Relaxed structures: P63/mmc NbSe2(0001) on Pm-3n V3Si(111)

4 cells of NbSe2(0001) on 1 of V3Si(111), with [2-1-10] along [10-1]; the film is strained by −4.7% and −4.7% in the plane and +2.9% along its normal. The learned potential PET-MAD placed the film on the substrate, for up to three pairs of terminations. DFT then relaxed up to 6 Å on each side of the interface, with the rest of the substrate held and the rest of the film rigid, and the same atoms of each slab alone.

The interface (8 Nb, 16 Se, 9 Si and 27 V atoms), relaxed in r2SCAN+rVV10:
60
Lattice="6.6093 0 0 -3.3046 5.7238 0 0 0 35.84" pbc="T T F"
Si 3.299 5.721 6.552
V 4.011 0.425 7.126
V 1.659 2.029 7.125
V 4.231 3.269 7.123
Si -0.003 3.816 7.877
V 1.681 0.085 8.361
V 5.691 1.418 8.361
V 2.534 4.222 8.363
Si 3.301 1.909 9.089
V 0.835 2.348 9.743
V -1.693 3.824 9.746
V 0.85 5.278 9.744
Si 6.607 0 10.387
V 2.471 0.471 11.079
V 4.965 1.905 11.078
V 2.477 3.35 11.079
Si 0 3.816 11.732
V 4.957 0 12.406
V 0.826 1.431 12.406
V -2.478 4.293 12.406
Si 3.305 1.908 13.111
V -0.812 2.352 13.775
V 1.674 3.844 13.772
V -0.863 5.251 13.774
Si 0 0.001 14.433
V 4.186 0.402 15.067
V 1.558 1.898 15.069
V 4.169 3.427 15.069
Si 0 3.816 15.764
V -0.783 1.454 16.555
V 2.435 4.323 16.553
V -1.655 5.673 16.556
Si 3.304 1.908 16.701
V 1.16 2.657 17.745
V -1.587 3.395 17.744
V 0.432 5.4 17.744
Se 1.657 0.784 19.263
Se 5.102 1.048 19.264
Se 3.152 3.899 19.262
Se -0.001 3.818 19.538
Nb 0 0.002 21.126
Nb 3.37 0.071 21.12
Nb 1.679 2.773 21.119
Nb 4.863 2.887 21.121
Se 1.676 0.918 22.846
Se 4.977 0.996 22.846
Se -0.001 3.818 22.803
Se 3.259 3.816 22.847
Se -0.02 1.922 25.912
Se 3.285 1.922 25.912
Se -1.672 4.784 25.912
Se 1.632 4.784 25.912
Nb 3.285 0.011 27.617
Nb 6.59 0.011 27.617
Nb 1.633 2.873 27.617
Nb 4.938 2.873 27.617
Se -0.021 1.92 29.35
Se 3.284 1.92 29.35
Se -1.673 4.782 29.35
Se 1.631 4.782 29.35

The strained slab of P63/mmc NbSe2(0001) alone (8 Nb and 16 Se atoms), relaxed in r2SCAN+rVV10:
24
Lattice="6.6093 0 0 -3.3046 5.7238 0 0 0 23.04" pbc="T T F"
Se 1.634 0.968 6.588
Se 4.939 0.968 6.587
Se -0.018 3.83 6.587
Se 3.287 3.83 6.587
Nb 3.286 0.015 8.316
Nb 6.59 0.015 8.317
Nb 1.634 2.878 8.317
Nb 4.938 2.878 8.317
Se 1.635 0.968 10.025
Se 4.939 0.968 10.025
Se -0.017 3.831 10.026
Se 3.287 3.83 10.026
Se -0.011 1.924 13.003
Se 3.294 1.924 13.003
Se -1.663 4.786 13.003
Se 1.642 4.786 13.003
Nb 3.295 0.013 14.708
Nb 6.599 0.013 14.708
Nb 1.642 2.875 14.708
Nb 4.947 2.875 14.708
Se -0.012 1.922 16.441
Se 3.293 1.922 16.441
Se -1.664 4.784 16.441
Se 1.641 4.784 16.441

The interface (8 Nb, 16 Se, 9 Si and 27 V atoms), relaxed in r2SCAN+rVV10:
60
Lattice="6.6093 0 0 -3.3046 5.7238 0 0 0 36" pbc="T T F"
V 3.938 0.502 6.552
V 1.762 2.041 6.554
V 4.19 3.163 6.554
Si -0.005 3.814 7.158
V 1.673 0.099 7.716
V 5.681 1.404 7.718
V 2.55 4.22 7.716
Si 3.301 1.906 8.544
V 0.807 2.342 9.072
V -1.685 3.852 9.072
V 0.87 5.253 9.07
Si 6.606 0 9.756
V 2.467 0.461 10.457
V 4.975 1.906 10.455
V 2.47 3.357 10.455
Si -0.002 3.815 11.082
V 4.957 0 11.762
V 0.826 1.431 11.762
V -2.478 4.293 11.762
Si 3.304 1.908 12.446
V -0.834 2.357 13.128
V 1.679 3.825 13.125
V -0.851 5.266 13.129
Si 6.607 0.001 13.809
V 4.146 0.446 14.425
V 1.613 1.913 14.425
V 4.146 3.371 14.426
Si -0.003 3.817 15.105
V -0.807 1.51 15.819
V 2.397 4.276 15.819
V -1.6 5.667 15.817
Si 3.301 1.909 16.28
V -1.59 3.527 17.148
V 1.041 2.595 17.152
V 0.533 5.336 17.154
Si -0.001 0.002 17.533
Se 3.325 0.011 19.6
Se -1.671 2.899 19.599
Se 1.63 2.851 19.602
Se -0.007 0.012 19.827
Nb 3.3 1.919 21.35
Nb -0.017 1.997 21.397
Nb -1.589 4.749 21.397
Nb 1.581 4.742 21.398
Se -0.007 0.013 23.058
Se 3.304 0.032 23.111
Se 1.659 2.859 23.108
Se 4.93 2.871 23.111
Se 1.639 0.972 26.107
Se 4.943 0.972 26.107
Se -0.013 3.833 26.107
Se 3.291 3.833 26.107
Nb -0.013 1.923 27.812
Nb 3.292 1.923 27.812
Nb -1.665 4.784 27.812
Nb 1.639 4.784 27.812
Se 1.638 0.97 29.546
Se 4.942 0.97 29.546
Se -0.014 3.832 29.546
Se 3.29 3.832 29.546
